Relaxed structures from a DFT study of atomic H adsorbed on bare GaP(110)

They can include metastable forms and reference structures, such as a clean host or a free molecule. Learned potentials proposed many of the starting structures, and made any amorphous part.

A slab (Ga30HP30, net moment 1 μB), relaxed in r2SCAN+rVV10 with the first 24 atoms held:
61
Lattice="11.5331 0 0 0 10.8735 0 0 0 25" pbc="T T F"
P 1.923 1.507 5
P 5.767 1.509 5
P 9.61 1.507 5
P 1.922 6.945 5.001
P 5.767 6.945 5
P 9.611 6.945 5.001
Ga 0 0.376 5.609
Ga 3.845 0.375 5.609
Ga 7.688 0.375 5.609
Ga 0 5.812 5.609
Ga 3.845 5.813 5.609
Ga 7.689 5.813 5.609
Ga 1.923 2.694 7.054
Ga 5.767 2.695 7.055
Ga 9.611 2.694 7.054
P 0 4.058 7.123
P 3.844 4.06 7.124
P 7.689 4.06 7.124
Ga 1.922 8.131 7.055
Ga 5.767 8.131 7.055
Ga 9.611 8.131 7.055
P 0 9.496 7.125
P 3.844 9.496 7.125
P 7.689 9.496 7.125
Ga 3.854 0.001 9.041
P 1.919 1.36 9.019
P 5.771 1.378 9.047
P 9.611 1.38 9.041
Ga 3.842 5.444 9.047
Ga 11.527 5.442 9.047
P 5.773 6.811 9.04
P 9.608 6.823 9.047
Ga 7.693 5.429 9.051
P 1.919 6.822 9.052
Ga 7.695 10.87 9.055
Ga 11.518 10.865 9.068
P 3.855 9.463 10.941
Ga 1.903 2.728 10.954
Ga 5.769 2.698 11.03
P 7.702 4.042 10.967
P 3.842 4.057 10.971
P 11.511 4.059 10.972
Ga 1.884 8.144 11.045
Ga 5.792 8.119 11.027
Ga 9.635 8.145 11.037
P 0.001 9.548 10.997
P 7.698 9.506 10.988
Ga 9.617 2.642 11.057
Ga 3.968 0.314 12.47
Ga 7.707 0.387 12.524
Ga 3.84 5.824 12.475
Ga 7.694 5.801 12.474
Ga 11.529 5.82 12.487
P 1.862 1.215 12.747
Ga 11.336 10.825 13.008
P 5.779 1.531 13.115
P 9.601 1.521 13.113
P 1.921 6.947 13.097
P 5.772 6.938 13.084
P 9.605 6.945 13.09
H 11.491 9.899 14.239

A slab (Ga30HP30, net moment 1 μB), relaxed in r2SCAN+rVV10 with the first 24 atoms held:
61
Lattice="11.5331 0 0 0 10.8735 0 0 0 25" pbc="T T F"
P 1.923 1.507 5
P 5.767 1.509 5
P 9.61 1.507 5
P 1.922 6.945 5.001
P 5.767 6.945 5
P 9.611 6.945 5.001
Ga 0 0.376 5.609
Ga 3.845 0.375 5.609
Ga 7.688 0.375 5.609
Ga 0 5.812 5.609
Ga 3.845 5.813 5.609
Ga 7.689 5.813 5.609
Ga 1.923 2.694 7.054
Ga 5.767 2.695 7.055
Ga 9.611 2.694 7.054
P 0 4.058 7.123
P 3.844 4.06 7.124
P 7.689 4.06 7.124
Ga 1.922 8.131 7.055
Ga 5.767 8.131 7.055
Ga 9.611 8.131 7.055
P 0 9.496 7.125
P 3.844 9.496 7.125
P 7.689 9.496 7.125
Ga 3.85 0.01 9.047
Ga 11.527 0.009 9.047
P 5.774 1.38 9.042
P 9.604 1.38 9.042
Ga 3.86 5.446 9.04
Ga 7.689 5.442 9.046
Ga 11.518 5.445 9.039
P 1.922 6.8 9.029
P 1.922 1.384 9.053
P 5.771 6.822 9.056
P 9.607 6.821 9.056
Ga 7.689 10.868 9.052
P 3.855 4.049 10.937
P 11.523 4.049 10.937
Ga 1.922 8.189 10.921
Ga 5.782 2.682 11.031
Ga 9.596 2.682 11.03
P 7.689 4.077 10.969
P 3.862 9.506 10.983
P 7.689 9.494 10.985
P 11.516 9.506 10.983
Ga 1.922 2.685 11.05
Ga 5.771 8.105 11.057
Ga 9.606 8.104 11.056
Ga 3.849 0.419 12.468
Ga 7.689 0.403 12.466
Ga 11.529 0.42 12.467
Ga 4.026 5.691 12.528
Ga 11.352 5.69 12.529
Ga 7.689 5.822 12.492
P 1.923 6.689 12.792
P 1.922 1.523 13.113
P 5.771 1.528 13.101
P 9.607 1.528 13.101
P 5.798 6.963 13.154
P 9.58 6.962 13.153
H 1.924 7.549 13.914
